Relaxed surfaces of GeCaN2 (I-42d)

Miller indices refer to the conventional cell with roughly a = 5.4 Å, c = 7.2 Å. A slab's termination, or an adsorbate's site, needn't be the most stable one. Unless it was free, the lattice is the bulk crystal's, which may come from another functional.

A (110) slab (6 Ca, 6 Ge and 12 N atoms), relaxed in r2SCAN:
24
Lattice="5.2429 0 0 -0.3584 5.2306 0 0 0 25.2092" pbc="T T F"
N 2.219 4.439 7.492
Ca 4.662 5.054 7.609
Ge 2.559 2.839 8.115
N 4.182 1.99 8.196
N 1.589 2.213 9.52
Ca 2.61 0.1 9.712
Ge 5.039 2.583 9.756
N 4.478 4.351 9.991
N 4.638 1.728 11.355
Ge 4.842 5.209 11.632
Ca 2.469 2.671 11.696
N 1.368 4.742 11.975
N 3.989 4.742 13.234
Ca -0.153 2.671 13.513
Ge 2.22 5.209 13.577
N 2.017 1.728 13.855
N 1.857 4.351 15.219
Ca 5.231 0.1 15.497
Ge 2.417 2.583 15.454
N 4.21 2.213 15.69
N 1.561 1.99 17.013
Ge -0.062 2.839 17.094
Ca 2.041 5.054 17.6
N 4.84 4.439 17.717

A (101) slab (12 Ca, 12 Ge and 24 N atoms), relaxed in r2SCAN:
48
Lattice="5.4191 0 0 0 8.9768 0 0 0 27.9808" pbc="T T F"
N 0.817 2.555 7.511
Ca 0.339 4.705 7.659
Ca 2.651 1.467 8.195
N 1.457 8.42 9.013
N 4.25 3.846 9.137
Ge 0.073 2.419 9.158
N 1.757 5.386 9.533
Ge 2.464 7.02 9.486
N 4.51 1.061 9.969
Ge 2.776 3.926 10.227
Ge 5.39 8.447 10.195
N 1.526 2.565 10.39
N 4.015 7.176 10.36
Ca 5.372 5.354 11.073
Ca 2.655 0.735 11.414
N 0.899 8.004 11.778
N 3.559 4.075 11.918
Ca 5.361 2.38 12.212
Ca 2.698 6.584 12.585
N 1.13 4.82 13.181
N 4.228 0.534 13.337
Ge 2.579 3.658 13.455
Ge 0.063 8.133 13.457
N 1.783 2 13.761
N 4.492 6.729 14.219
Ge 2.773 0.596 14.524
Ge 5.289 5.07 14.526
N 1.519 8.194 14.643
N 3.839 3.909 14.8
Ca 5.407 2.145 15.395
Ca 2.652 6.349 15.769
N 0.849 4.654 16.062
N 3.608 0.725 16.203
Ca 5.365 7.994 16.567
Ca 2.663 3.375 16.908
N 1.305 1.553 17.621
N 4.235 6.164 17.59
Ge 2.68 0.282 17.785
Ge 0.066 4.803 17.754
N 1.8 7.668 18.012
N 4.467 3.343 18.448
Ge 5.173 1.708 18.494
N 1.54 4.883 18.844
Ge 2.782 6.309 18.823
N 4.166 0.308 18.968
Ca 5.361 7.261 19.786
Ca 3.049 4.024 20.322
N 3.527 6.173 20.469

A (102) slab (14 Ca, 14 Ge and 28 N atoms), relaxed in r2SCAN:
56
Lattice="5.4191 0 0 0 12.9878 0 0 0 24.4531" pbc="T T F"
Ca 2.542 10.756 7.492
N 1.253 12.638 7.6
N 0.958 9.27 7.801
N 1.847 2.541 7.974
Ca 2.615 7.64 8.006
Ge 2.42 0.835 8.061
Ge 2.595 4.138 8.115
N 1.561 5.585 8.128
N 4.17 3.992 8.938
N 3.715 0.312 9.249
Ca 5.399 1.988 9.235
Ge 0.042 5.312 9.208
Ge 0.005 8.526 9.16
Ca 0.024 11.556 9.18
N 4.517 6.879 9.345
N 3.93 9.692 9.342
N 1.336 8.219 10.492
N 0.95 4.582 10.693
Ge 2.689 9.472 10.723
Ca 2.696 6.283 10.831
Ge 2.759 12.683 10.775
Ca 2.753 3.028 10.873
N 1.794 11.108 10.891
N 1.473 1.03 11.041
N 4.112 12.454 12.023
Ca 5.406 7.198 12.124
Ge 0.073 0.695 12.239
N 4.576 2.32 12.227
Ge 0.073 3.945 12.214
N 3.63 8.814 12.227
Ca 5.406 10.43 12.329
N 4.112 5.173 12.43
N 1.473 3.61 13.412
Ca 2.753 1.612 13.58
N 1.794 6.52 13.562
Ca 2.696 11.345 13.622
Ge 2.759 4.945 13.679
Ge 2.689 8.155 13.731
N 0.95 0.058 13.76
N 1.336 9.408 13.961
N 3.93 7.936 15.111
N 4.517 10.749 15.108
Ca 5.399 2.652 15.218
N 3.715 4.328 15.204
Ge 0.042 12.316 15.245
Ca 0.024 6.072 15.274
Ge 0.005 9.102 15.293
N 4.17 0.648 15.515
Ge 2.595 0.502 16.339
N 1.561 12.043 16.325
Ge 2.42 3.805 16.392
Ca 2.615 9.987 16.447
N 1.847 2.099 16.479
N 0.958 8.358 16.652
N 1.253 4.99 16.853
Ca 2.542 6.872 16.961

A (301) slab (24 Ca, 24 Ge and 48 N atoms), relaxed in r2SCAN with the first 42 atoms held:
96
Lattice="5.4191 0 0 0 22.1432 0 0 0 25.5686" pbc="T T F"
Ca 0 9.082 10.814
Ca 2.71 20.154 10.814
N 1.355 2.574 11.013
N 4.495 4.414 11.033
N 4.064 13.645 11.013
N 1.786 15.485 11.033
N 1.355 6.254 11.053
N 4.064 17.326 11.053
Ca 2.71 10.817 11.252
Ca 0 21.889 11.252
Ge 2.71 1.48 11.69
Ge 0 12.552 11.69
N 3.633 7.883 11.909
N 0.924 18.955 11.909
Ge 0 3.215 12.127
Ge 2.71 14.287 12.127
Ca 2.71 4.95 12.565
Ca 0 16.021 12.565
N 1.786 0.281 12.784
N 4.064 2.121 12.804
N 1.355 9.513 12.764
N 4.495 11.353 12.784
N 1.355 13.193 12.804
N 4.064 20.584 12.764
Ca 0 6.684 13.003
Ca 2.71 17.756 13.003
Ge 2.71 8.419 13.441
Ge 0 19.491 13.441
N 0.924 3.751 13.66
N 3.633 14.822 13.66
Ge 0 10.154 13.879
Ge 2.71 21.226 13.879
Ca 0 0.817 14.317
Ca 2.71 11.889 14.317
N 4.064 5.38 14.516
N 1.786 7.22 14.536
N 1.355 16.452 14.516
N 4.495 18.292 14.536
N 4.064 9.06 14.556
N 1.355 20.132 14.556
Ca 2.71 2.552 14.755
Ca 0 13.623 14.755
N 3.437 3.833 5.594
N 3.32 3.925 6.68
N 3.822 21.783 7.424
Ca 0.347 7.132 7.773
Ca 2.541 19.437 7.87
Ge 2.99 9.38 8.122
N 0.643 4.828 8.424
Ge 2.627 0.667 8.529
N 3.293 15.66 8.479
Ge 5.073 21.066 8.451
Ge 0.1 11.358 8.628
Ca 0.105 2.478 9.045
N 1.331 21.355 9.055
Ca 2.702 13.594 9.187
Ca 0 15.711 9.203
Ca 2.733 4.452 9.25
N 4.073 6.738 9.291
N 1.762 8.562 9.28
N 4.048 10.391 9.277
N 1.387 17.877 9.266
N 4.41 19.64 9.343
Ge 2.71 16.645 9.886
Ge 5.417 5.558 9.98
N 3.619 0.769 10.181
N 0.924 11.949 10.154
Ge 2.703 7.38 10.391
Ge 0.007 18.45 10.386
Ge 5.413 4.255 15.178
Ge 2.716 15.327 15.182
N 0.909 10.865 15.388
N 3.634 21.828 15.415
Ge 2.707 6.076 15.589
Ge 0.001 17.132 15.683
N 1.7 14.138 16.226
N 1.338 1.243 16.292
N 4.471 3.072 16.289
N 1.363 4.896 16.278
Ca 0.024 7.182 16.318
N 4.096 15.9 16.303
Ca 2.709 18.067 16.366
Ca 5.412 20.183 16.382
Ca 2.815 9.156 16.524
N 4.04 12.423 16.513
Ge 2.81 0.276 16.941
Ge 5.337 10.967 17.039
N 3.352 6.806 17.144
Ge 2.364 12.711 17.117
N 0.584 18.117 17.09
Ge 0.281 2.254 17.446
Ca 5.251 14.341 17.698
Ca 3.057 4.502 17.796
N 1.113 11.994 18.144
N 0.61 7.709 18.889
N 0.728 7.801 19.975
